Relaxed structures from a DFT study of Ni(CH3CH(CH3)NC(CH3)NC(CH3)CH3) adsorbed on Al/Ni-terminated NiAl(110)

They can include metastable forms and reference structures, such as a clean host or a free molecule. Learned potentials proposed many of the starting structures, and made any amorphous part.

A slab (Al56C8H16N2Ni57), relaxed in rev-vdW-DF2 with the first 56 atoms held:
139
Lattice="14.112 0 0 -4.704 11.6418 0 0 0 25" pbc="T T F"
Ni 0 0 6
Ni 7.056 0 6
Al 4.704 0.832 6
Al 11.76 0.832 6
Ni 2.352 1.663 6
Ni 9.408 1.663 6
Al 0 2.495 6
Al 7.056 2.495 6
Ni 4.704 3.326 6
Ni 11.76 3.326 6
Al 2.352 4.158 6
Al 9.408 4.158 6
Ni 0 4.989 6
Ni 7.056 4.989 6
Al -2.352 5.821 6
Al 4.704 5.821 6
Ni 2.352 6.652 6
Ni 9.408 6.652 6
Al 0 7.484 6
Al 7.056 7.484 6
Ni -2.352 8.316 6
Ni 4.704 8.316 6
Al 2.352 9.147 6
Al 9.408 9.147 6
Ni 0 9.979 6
Ni 7.056 9.979 6
Al -2.352 10.81 6
Al 4.704 10.81 6
Ni 3.528 0 8.037
Ni 10.584 0 8.037
Al 1.176 0.832 8.037
Al 8.232 0.832 8.037
Ni 5.88 1.663 8.037
Ni 12.936 1.663 8.037
Al 3.528 2.495 8.037
Al 10.584 2.495 8.037
Ni 1.176 3.326 8.037
Ni 8.232 3.326 8.037
Al -1.176 4.158 8.037
Al 5.88 4.158 8.037
Ni 3.528 4.989 8.037
Ni 10.584 4.989 8.037
Al 1.176 5.821 8.037
Al 8.232 5.821 8.037
Ni -1.176 6.652 8.037
Ni 5.88 6.652 8.037
Al 3.528 7.484 8.037
Al 10.584 7.484 8.037
Ni 1.176 8.316 8.037
Ni 8.232 8.316 8.037
Al -1.176 9.147 8.037
Al 5.88 9.147 8.037
Ni -3.528 9.979 8.037
Ni 3.528 9.979 8.037
Al 1.176 10.81 8.037
Al 8.232 10.81 8.037
Ni 2.338 1.68 10.049
Ni 9.411 1.685 10.04
Al -0.036 2.47 10.001
Ni 11.755 3.337 10.043
Al 9.415 4.171 10.041
Ni 9.423 6.668 10.027
Ni -2.347 8.314 10.046
Ni 4.728 8.327 10.046
Ni -0.012 9.964 10.041
Ni 7.064 9.989 10.032
Ni 2.341 11.634 10.042
Ni 9.399 11.631 10.037
Al 4.686 0.824 10.051
Al 11.751 0.833 10.059
Al 7.057 2.48 10.068
Ni 4.707 3.349 10.129
Ni 0.013 4.979 10.056
Ni 7.03 4.98 10.093
Al -2.341 5.826 10.071
Al 4.729 5.842 10.093
Ni 2.359 6.602 10.1
Al 0.009 7.465 10.064
Al 7.06 7.492 10.071
Al 2.344 9.142 10.067
Al 9.417 9.153 10.054
Al -2.361 10.809 10.066
Al 4.706 10.832 10.06
Al 2.369 4.16 10.195
Ni 10.589 0.041 11.996
Ni 5.847 1.609 11.971
Ni 12.909 1.661 11.979
Ni 0.928 3.195 11.983
Ni 8.285 3.344 11.968
Ni 10.576 5 11.986
Ni -1.165 6.652 11.998
Ni 1.147 8.287 11.996
Ni 8.269 8.355 11.973
Ni -3.537 9.965 11.999
Ni 3.533 10.041 11.98
Ni -1.193 11.614 11.988
Al 8.257 5.85 12.087
Ni 5.855 6.821 12.127
Al 3.493 7.602 12.115
Al 1.152 0.785 12.193
Al 8.22 0.864 12.193
Al 3.482 2.446 12.157
Al 10.584 2.507 12.21
Al -1.237 4.177 12.225
Ni 3.781 5.163 12.19
Al 1.192 5.76 12.248
Al 10.594 7.482 12.205
Al -1.186 9.138 12.205
Al 5.89 9.231 12.163
Al 1.165 10.784 12.194
Al 8.226 10.825 12.202
Al 5.997 4.043 12.261
Ni 2.312 3.976 13.609
N 5.14 4.867 13.807
C 5.698 6.248 14.082
H 7.776 5.561 14.458
H 3.673 6.996 14.56
H 7.479 7.297 14.721
C 7.038 6.295 14.83
C 4.758 4.104 14.938
C 4.707 7.041 14.942
H 5.004 8.098 15.011
H 2.511 1.148 15.088
N 3.518 3.729 15.053
H 6.813 3.76 15.457
H 4.204 1.14 15.608
H 0.967 3.085 15.679
C 3.186 1.426 15.911
C 5.824 3.701 15.923
H 6.918 6.107 15.915
H 4.68 6.642 15.978
C 3.068 2.922 16.213
H 5.667 2.668 16.259
C 1.627 3.312 16.534
H 2.906 0.841 16.799
H 5.823 4.347 16.817
H 1.545 4.386 16.757
H 3.698 3.171 17.083
H 1.264 2.744 17.403

A slab (Al56C8H16N2Ni57), relaxed in rev-vdW-DF2 with the first 56 atoms held:
139
Lattice="14.112 0 0 -4.704 11.6418 0 0 0 25" pbc="T T F"
Ni 0 0 6
Ni 7.056 0 6
Al 4.704 0.832 6
Al 11.76 0.832 6
Ni 2.352 1.663 6
Ni 9.408 1.663 6
Al 0 2.495 6
Al 7.056 2.495 6
Ni 4.704 3.326 6
Ni 11.76 3.326 6
Al 2.352 4.158 6
Al 9.408 4.158 6
Ni 0 4.989 6
Ni 7.056 4.989 6
Al -2.352 5.821 6
Al 4.704 5.821 6
Ni 2.352 6.652 6
Ni 9.408 6.652 6
Al 0 7.484 6
Al 7.056 7.484 6
Ni -2.352 8.316 6
Ni 4.704 8.316 6
Al 2.352 9.147 6
Al 9.408 9.147 6
Ni 0 9.979 6
Ni 7.056 9.979 6
Al -2.352 10.81 6
Al 4.704 10.81 6
Ni 3.528 0 8.037
Ni 10.584 0 8.037
Al 1.176 0.832 8.037
Al 8.232 0.832 8.037
Ni 5.88 1.663 8.037
Ni 12.936 1.663 8.037
Al 3.528 2.495 8.037
Al 10.584 2.495 8.037
Ni 1.176 3.326 8.037
Ni 8.232 3.326 8.037
Al -1.176 4.158 8.037
Al 5.88 4.158 8.037
Ni 3.528 4.989 8.037
Ni 10.584 4.989 8.037
Al 1.176 5.821 8.037
Al 8.232 5.821 8.037
Ni -1.176 6.652 8.037
Ni 5.88 6.652 8.037
Al 3.528 7.484 8.037
Al 10.584 7.484 8.037
Ni 1.176 8.316 8.037
Ni 8.232 8.316 8.037
Al -1.176 9.147 8.037
Al 5.88 9.147 8.037
Ni -3.528 9.979 8.037
Ni 3.528 9.979 8.037
Al 1.176 10.81 8.037
Al 8.232 10.81 8.037
Ni 2.346 1.667 10.049
Ni 9.404 1.671 10.03
Ni 4.698 3.315 10.042
Ni 7.042 4.973 10.031
Al 4.68 5.797 10.031
Ni 2.353 6.642 10.039
Ni -2.316 8.335 10.009
Al 2.348 9.131 10.043
Ni 0.012 9.977 10.039
Al -2.315 10.838 10.017
Ni 2.34 11.631 10.03
Al 4.704 0.832 10.067
Al 11.774 0.842 10.05
Al -0.006 2.493 10.075
Al 7.048 2.48 10.062
Ni 11.747 3.35 10.061
Al 2.344 4.148 10.069
Al 9.404 4.163 10.088
Ni 0.002 4.986 10.05
Al 11.76 5.817 10.085
Ni 9.392 6.673 10.059
Al 0.018 7.481 10.053
Al 7.062 7.492 10.133
Ni 4.717 8.305 10.076
Al 9.407 9.153 10.095
Al 4.705 10.804 10.079
Ni -4.696 11.63 10.065
Ni 7.06 9.973 10.175
Ni 10.623 0.051 11.941
Ni 5.769 6.549 11.943
Ni -3.38 10.06 11.913
Ni 3.539 0.01 11.995
Ni 5.874 1.64 11.998
Ni 12.934 1.656 12.006
Ni 1.173 3.323 12.004
Ni 8.2 3.254 11.989
Ni 3.521 4.963 11.99
Ni -1.084 6.651 11.983
Ni 1.188 8.31 11.988
Ni 3.448 9.956 11.962
Ni 10.556 5 12.069
Al 8.147 5.731 12.138
Al 10.755 7.539 12.055
Ni 8.374 8.216 12.098
Al 1.179 0.847 12.216
Al 8.236 0.793 12.172
Al 3.522 2.484 12.205
Al 10.583 2.506 12.192
Al 5.854 4.105 12.205
Al -1.186 4.157 12.199
Al 1.202 5.805 12.211
Al 3.491 7.46 12.197
Al -1.11 9.161 12.191
Al 1.167 10.812 12.21
Al 5.779 9.131 12.266
Al 8.275 10.793 12.284
Ni 9.586 6.62 13.744
N 8.058 9.414 13.708
C 6.591 9.269 14.164
H 6.748 7.1 14.487
H 6.309 11.43 14.473
C 8.964 9.247 14.786
H -1.84 7.573 15.049
C 6.368 8.004 14.988
N 9.553 8.1 14.975
H 4.975 10.403 15.03
C 6.073 10.468 14.96
H 5.288 7.865 15.154
H 8.728 11.332 15.262
H -2.136 9.282 15.438
C 9.167 10.428 15.701
H 10.635 5.766 15.784
C -2.232 8.255 15.821
H -3.876 10.61 15.877
H 6.845 8.069 15.987
H 6.466 10.492 15.995
C 10.43 7.901 16.157
C 10.303 6.443 16.595
H -1.603 8.159 16.718
H 8.69 10.258 16.682
H 9.266 6.19 16.855
H 10.079 8.546 16.98
H 10.942 6.248 17.469

A slab (Al56C8H16N2Ni57, net moment 0.5 μB), relaxed in rev-vdW-DF2 with the first 56 atoms held:
139
Lattice="14.112 0 0 -4.704 11.6418 0 0 0 25" pbc="T T F"
Ni 0 0 6
Ni 7.056 0 6
Al 4.704 0.832 6
Al 11.76 0.832 6
Ni 2.352 1.663 6
Ni 9.408 1.663 6
Al 0 2.495 6
Al 7.056 2.495 6
Ni 4.704 3.326 6
Ni 11.76 3.326 6
Al 2.352 4.158 6
Al 9.408 4.158 6
Ni 0 4.989 6
Ni 7.056 4.989 6
Al -2.352 5.821 6
Al 4.704 5.821 6
Ni 2.352 6.652 6
Ni 9.408 6.652 6
Al 0 7.484 6
Al 7.056 7.484 6
Ni -2.352 8.316 6
Ni 4.704 8.316 6
Al 2.352 9.147 6
Al 9.408 9.147 6
Ni 0 9.979 6
Ni 7.056 9.979 6
Al -2.352 10.81 6
Al 4.704 10.81 6
Ni 3.528 0 8.037
Ni 10.584 0 8.037
Al 1.176 0.832 8.037
Al 8.232 0.832 8.037
Ni 5.88 1.663 8.037
Ni 12.936 1.663 8.037
Al 3.528 2.495 8.037
Al 10.584 2.495 8.037
Ni 1.176 3.326 8.037
Ni 8.232 3.326 8.037
Al -1.176 4.158 8.037
Al 5.88 4.158 8.037
Ni 3.528 4.989 8.037
Ni 10.584 4.989 8.037
Al 1.176 5.821 8.037
Al 8.232 5.821 8.037
Ni -1.176 6.652 8.037
Ni 5.88 6.652 8.037
Al 3.528 7.484 8.037
Al 10.584 7.484 8.037
Ni 1.176 8.316 8.037
Ni 8.232 8.316 8.037
Al -1.176 9.147 8.037
Al 5.88 9.147 8.037
Ni -3.528 9.979 8.037
Ni 3.528 9.979 8.037
Al 1.176 10.81 8.037
Al 8.232 10.81 8.037
Ni 2.357 1.663 10.036
Ni 4.711 3.325 10.04
Ni 0.004 5 10.031
Ni 7.06 4.987 10.045
Ni 2.352 6.653 10.039
Ni 9.408 6.654 10.045
Ni -2.356 8.319 10.045
Ni 4.697 8.302 10.033
Ni -0.006 9.981 10.045
Ni 2.339 11.639 10.029
Ni 14.099 0.001 10.061
Al 4.703 0.831 10.069
Al 11.764 0.833 10.125
Ni 9.427 1.664 10.064
Al 0.012 2.504 10.051
Al 7.062 2.494 10.071
Ni 11.756 3.314 10.059
Al 2.358 4.161 10.066
Al 9.413 4.157 10.072
Al -2.352 5.821 10.075
Al 4.705 5.816 10.072
Al -0.002 7.489 10.072
Al 7.057 7.486 10.076
Al 2.344 9.143 10.066
Al 9.403 9.152 10.073
Ni 7.062 9.995 10.062
Al -2.358 10.811 10.076
Al 4.691 10.799 10.05
Ni 3.536 -0.001 11.998
Ni 5.872 1.663 11.994
Ni 13.046 1.736 12.037
Ni 1.19 3.335 11.99
Ni 8.247 3.323 11.997
Ni 3.527 4.985 11.998
Ni 10.584 4.984 12.002
Ni 5.877 6.634 11.999
Ni -1.174 6.668 12.002
Ni 1.177 8.321 12
Ni 8.232 8.331 12.002
Ni -3.545 9.982 12.002
Ni 3.51 9.962 11.985
Ni 5.775 11.565 12.027
Al 1.207 0.827 12.192
Al 8.194 0.828 12.154
Al 3.537 2.494 12.178
Al 10.603 2.483 12.243
Al 5.887 4.149 12.197
Al -1.166 4.19 12.168
Al 1.179 5.829 12.182
Al 8.235 5.823 12.198
Al 3.525 7.477 12.198
Al 10.58 7.484 12.199
Al 5.87 9.108 12.168
Al -1.184 9.154 12.197
Al 1.173 10.809 12.2
Al 8.215 10.839 12.257
Ni 11.718 0.875 13.798
H 1.489 3.4 14.568
H 4.808 10.772 14.637
H 8.889 1.676 14.912
H -0.672 4.755 15.17
H 1.899 2.019 15.633
C 1.376 2.981 15.588
N 11.377 0.891 15.699
C 4.987 10.727 15.722
C -0.071 2.831 15.908
H 5.781 9.988 15.907
C 9.012 1.516 15.994
N -0.565 1.653 16.043
C -0.874 4.094 16.031
H 12.158 3.903 16.077
H 4.063 10.378 16.206
C 10.079 0.456 16.268
H 1.85 3.706 16.27
H 8.042 1.198 16.404
H 9.282 2.484 16.443
C 12.285 1.365 16.506
H -0.561 4.653 16.929
H 10.19 0.354 17.358
C 12.117 1.51 18.003
H 11.213 2.085 18.247
H 12.99 2.019 18.424
H 12.031 0.527 18.49

A slab (Al56C8H16N2Ni57), relaxed in rev-vdW-DF2 with the first 56 atoms held:
139
Lattice="14.112 0 0 -4.704 11.6418 0 0 0 25" pbc="T T F"
Ni 0 0 6
Ni 7.056 0 6
Al 4.704 0.832 6
Al 11.76 0.832 6
Ni 2.352 1.663 6
Ni 9.408 1.663 6
Al 0 2.495 6
Al 7.056 2.495 6
Ni 4.704 3.326 6
Ni 11.76 3.326 6
Al 2.352 4.158 6
Al 9.408 4.158 6
Ni 0 4.989 6
Ni 7.056 4.989 6
Al -2.352 5.821 6
Al 4.704 5.821 6
Ni 2.352 6.652 6
Ni 9.408 6.652 6
Al 0 7.484 6
Al 7.056 7.484 6
Ni -2.352 8.316 6
Ni 4.704 8.316 6
Al 2.352 9.147 6
Al 9.408 9.147 6
Ni 0 9.979 6
Ni 7.056 9.979 6
Al -2.352 10.81 6
Al 4.704 10.81 6
Ni 3.528 0 8.037
Ni 10.584 0 8.037
Al 1.176 0.832 8.037
Al 8.232 0.832 8.037
Ni 5.88 1.663 8.037
Ni 12.936 1.663 8.037
Al 3.528 2.495 8.037
Al 10.584 2.495 8.037
Ni 1.176 3.326 8.037
Ni 8.232 3.326 8.037
Al -1.176 4.158 8.037
Al 5.88 4.158 8.037
Ni 3.528 4.989 8.037
Ni 10.584 4.989 8.037
Al 1.176 5.821 8.037
Al 8.232 5.821 8.037
Ni -1.176 6.652 8.037
Ni 5.88 6.652 8.037
Al 3.528 7.484 8.037
Al 10.584 7.484 8.037
Ni 1.176 8.316 8.037
Ni 8.232 8.316 8.037
Al -1.176 9.147 8.037
Al 5.88 9.147 8.037
Ni -3.528 9.979 8.037
Ni 3.528 9.979 8.037
Al 1.176 10.81 8.037
Al 8.232 10.81 8.037
Ni 2.355 1.676 10.04
Ni 9.414 1.66 10.046
Ni 4.702 3.325 10.04
Ni 11.76 3.328 10.045
Ni -0.004 4.993 10.045
Ni 7.049 4.972 10.032
Ni 2.346 6.655 10.046
Al 7.033 7.466 10.041
Ni 4.687 8.313 10.032
Ni 0.01 9.979 10.034
Al -2.334 10.827 10.038
Ni 2.358 11.639 10.042
Al 4.71 0.835 10.066
Al 11.768 0.828 10.073
Al 0 2.496 10.078
Al 7.057 2.487 10.072
Al 2.35 4.163 10.072
Al 9.408 4.159 10.076
Al 4.695 5.816 10.066
Al 11.755 5.826 10.074
Ni 9.412 6.67 10.065
Al -0.004 7.484 10.075
Ni -2.362 8.319 10.054
Al 2.35 9.147 10.07
Al 9.413 9.153 10.134
Ni 7.075 9.977 10.066
Al 4.71 10.809 10.075
Ni -4.702 11.637 10.057
Ni 3.541 0.013 11.987
Ni 5.876 1.657 12
Ni 12.939 1.655 12.002
Ni 1.181 3.344 12.001
Ni 8.228 3.304 11.999
Ni 3.528 4.993 12
Ni 10.582 5.003 12.002
Ni 5.856 6.634 11.992
Ni -1.189 6.658 12.005
Ni 8.09 8.219 12
Ni 1.186 8.316 12.002
Ni 3.515 9.978 11.997
Ni -3.386 10.081 12.027
Ni 5.901 11.635 12
Al 8.242 0.821 12.196
Al 1.188 0.87 12.21
Al 3.532 2.502 12.199
Al 10.588 2.496 12.197
Al 5.875 4.15 12.198
Al -1.18 4.159 12.199
Al 1.168 5.828 12.199
Al 8.214 5.777 12.172
Al 3.523 7.481 12.203
Al 10.57 7.513 12.226
Al -1.139 9.147 12.167
Al 5.835 9.145 12.171
Al 1.181 10.814 12.19
Al 8.264 10.787 12.236
Ni 9.419 9.124 13.723
H 7.284 7.722 14.574
H -0.452 9.922 15.031
H -1.52 7.545 15.068
N 8.856 8.652 15.49
C 7.568 7.917 15.622
H 6.393 9.741 15.662
H 8.542 5.984 15.785
H -1.411 11.257 15.751
C -1.064 10.228 15.896
H 6.796 5.966 16.11
C -1.89 7.823 16.073
H 5.488 8.265 16.067
C -2.212 9.29 16.089
C 6.45 8.783 16.201
N -3.39 9.775 16.245
C 7.722 6.539 16.267
H -2.758 7.191 16.3
C 9.587 9.023 16.498
H -1.072 7.602 16.775
H -0.399 10.183 16.776
H 7.916 6.576 17.348
H 6.571 8.999 17.272
C 9.31 8.838 17.963
H 8.312 8.452 18.175
H 10.058 8.147 18.386
H 9.442 9.804 18.472
